Relaxed crystal structures

CoCu (R-3m), relaxed in r2SCAN:
{"group": "R-3m", "cell": {"a": 2.472, "c": 12.727}, "sites": [["Co", "3a", 0, 0, 0], ["Cu", "3b", 0, 0, 0.5]]}
